Relaxed structures: Fm-3m SrCl2(110) on Fm-3m CaF2(110)

2 cells of SrCl2(110) on 3 of CaF2(110), with [001] along [1-1-2]; the film is strained by −4.5% and −4.5% in the plane and +4.6% along its normal. The learned potential PET-MAD placed the film on the substrate, for up to three pairs of terminations. DFT then relaxed up to 6 Å on each side of the interface, with the rest of the substrate held and the rest of the film rigid, and the same atoms of each slab alone.

The interface (30 Ca, 32 Cl, 60 F and 16 Sr atoms), relaxed in r2SCAN+rVV10:
138
Lattice="3.8374 5.4269 0 -7.6747 5.4269 0 0 0 51.2" pbc="T T F"
F 0.003 1.426 6.534
F -3.834 4 6.542
F 0.003 4 6.542
F -3.835 6.853 6.534
F 0.003 6.853 6.534
F -3.834 9.427 6.542
Ca -1.916 2.713 6.721
Ca -5.753 8.14 6.721
Ca -1.916 8.14 6.721
Ca -7.673 5.427 8.393
Ca -3.836 5.427 8.393
Ca 0.001 5.427 8.393
F -5.754 4.078 8.497
F -1.916 4.078 8.497
F 1.921 4.078 8.497
F -5.754 6.775 8.496
F -1.917 6.775 8.496
F 1.921 6.775 8.496
F 0.001 1.355 10.379
Ca -1.918 2.713 10.415
Ca 1.919 2.713 10.415
F -3.836 4.071 10.38
F 0.001 4.071 10.38
F -3.836 6.782 10.379
F 0.001 6.782 10.379
Ca -1.918 8.14 10.415
F -3.836 9.498 10.38
Ca 0 0 12.309
F -1.919 1.357 12.309
F -5.756 4.07 12.309
F -1.919 4.07 12.309
F 1.919 4.07 12.309
Ca -3.837 5.427 12.309
Ca 0 5.427 12.309
F -5.756 6.784 12.309
F -1.919 6.784 12.309
F 0 1.357 14.228
Ca -1.919 2.713 14.228
Ca 1.919 2.713 14.228
F -3.837 4.07 14.228
F 0 4.07 14.228
F -3.837 6.784 14.228
F 0 6.784 14.228
Ca -1.919 8.14 14.228
F -3.837 9.497 14.228
Ca 0 0 16.146
F -1.919 1.357 16.146
F -5.756 4.07 16.146
F -1.919 4.07 16.146
F 1.919 4.07 16.146
Ca -3.837 5.427 16.146
Ca 0 5.427 16.146
F -5.756 6.784 16.146
F -1.919 6.784 16.146
F 0 1.357 18.065
Ca -1.919 2.713 18.065
Ca 1.919 2.713 18.065
F -3.837 4.07 18.065
F 0 4.07 18.065
F -3.837 6.784 18.065
F 0 6.784 18.065
Ca -1.919 8.14 18.065
F -3.837 9.497 18.065
Ca -0.008 0.009 19.964
F -1.9 4.078 19.994
F 1.951 4.063 19.98
Ca -3.828 5.434 19.963
Ca 0.001 5.436 19.979
F -5.727 6.782 19.978
F -1.919 6.794 19.967
F 1.889 6.783 19.972
F -1.969 9.499 20
F 0.011 1.399 21.791
Ca -1.935 2.731 21.901
F -3.923 4.108 21.852
F 0.136 4.091 21.925
F -3.764 6.808 21.885
F -0.098 6.812 21.889
Ca -5.739 8.108 21.894
Ca -1.921 8.174 21.957
F -3.868 9.512 22.024
F -1.955 4.235 23.549
F 1.93 6.645 23.54
F -5.769 6.656 23.596
Ca 0 0.093 23.741
Ca -3.843 5.458 23.738
Ca -0.041 5.45 23.734
F -5.574 3.979 24.033
F -1.951 6.819 23.987
F 1.848 4.223 24.353
Sr -1.784 7.913 26.148
Cl -2.754 1.996 26.336
Cl -1.1 4.922 26.436
Cl -7.008 5.138 26.43
Cl -4.536 7.266 26.407
Sr 1.752 4.497 26.763
Cl -1.167 8.702 28.915
Sr -2.097 3.313 28.987
Cl 0.799 3.253 29.12
Sr -5.817 6.021 29.093
Cl 2.695 5.947 29.158
Cl -2.961 6.028 29.193
Cl -1.108 4.629 31.645
Sr 1.797 4.667 31.645
Cl -4.946 7.343 31.645
Sr -2.04 7.381 31.645
Cl 0.865 7.42 31.645
Cl -2.973 10.134 31.645
Sr -2.04 3.311 34.22
Cl 0.865 3.35 34.22
Sr -5.878 6.024 34.22
Cl 2.729 5.986 34.22
Cl -2.973 6.064 34.22
Cl -1.108 8.699 34.22
Cl -1.108 4.629 36.795
Sr 1.797 4.667 36.795
Cl -4.946 7.343 36.795
Sr -2.04 7.381 36.795
Cl 0.865 7.42 36.796
Cl -2.973 10.134 36.796
Sr -2.04 3.311 39.371
Cl 0.865 3.35 39.371
Sr -5.878 6.024 39.371
Cl 2.729 5.986 39.371
Cl -2.973 6.064 39.371
Cl -1.108 8.699 39.371
Cl -1.098 4.646 41.9
Cl -4.936 7.36 41.9
Cl 0.855 7.411 41.904
Cl -2.982 10.124 41.904
Sr 1.797 4.671 42.056
Sr -2.04 7.385 42.056
Sr -2.041 3.317 44.275
Sr -5.878 6.03 44.275
Cl 0.846 3.33 44.602
Cl -2.991 6.043 44.602
Cl 2.748 6.017 44.606
Cl -1.09 8.731 44.606

The strained slab of Fm-3m SrCl2(110) alone (32 Cl and 16 Sr atoms), relaxed in r2SCAN+rVV10:
48
Lattice="3.8374 5.4269 0 -7.6747 5.4269 0 0 0 32" pbc="T T F"
Cl -1.071 4.729 6.903
Cl -4.909 7.443 6.903
Cl 0.864 7.469 6.903
Cl -2.973 10.182 6.903
Sr 1.816 4.743 7.233
Sr -2.022 7.456 7.233
Sr -2.02 3.384 9.451
Sr -5.858 6.098 9.451
Cl 0.875 3.41 9.604
Cl -2.962 6.123 9.604
Cl 2.759 6.073 9.607
Cl -1.078 8.786 9.607
Cl -1.089 4.699 12.137
Sr 1.817 4.737 12.137
Cl -4.926 7.412 12.137
Sr -2.021 7.451 12.137
Cl 0.884 7.49 12.137
Cl -2.953 10.204 12.137
Sr -2.021 3.38 14.712
Cl 0.884 3.42 14.712
Sr -5.858 6.094 14.712
Cl -2.953 6.133 14.712
Cl 2.749 6.056 14.712
Cl -1.089 8.769 14.712
Cl -1.089 4.699 17.287
Sr 1.817 4.737 17.287
Cl -4.926 7.412 17.287
Sr -2.021 7.451 17.287
Cl 0.884 7.49 17.287
Cl -2.953 10.204 17.287
Sr -2.021 3.38 19.863
Cl 0.884 3.42 19.863
Sr -5.858 6.094 19.863
Cl -2.953 6.133 19.863
Cl 2.749 6.056 19.863
Cl -1.089 8.769 19.863
Cl -1.079 4.716 22.392
Cl -4.916 7.429 22.392
Cl 0.875 7.48 22.396
Cl -2.963 10.194 22.396
Sr 1.817 4.741 22.548
Sr -2.021 7.454 22.548
Sr -2.021 3.387 24.767
Sr -5.859 6.1 24.767
Cl 0.866 3.4 25.094
Cl -2.972 6.113 25.094
Cl 2.767 6.087 25.097
Cl -1.07 8.8 25.097
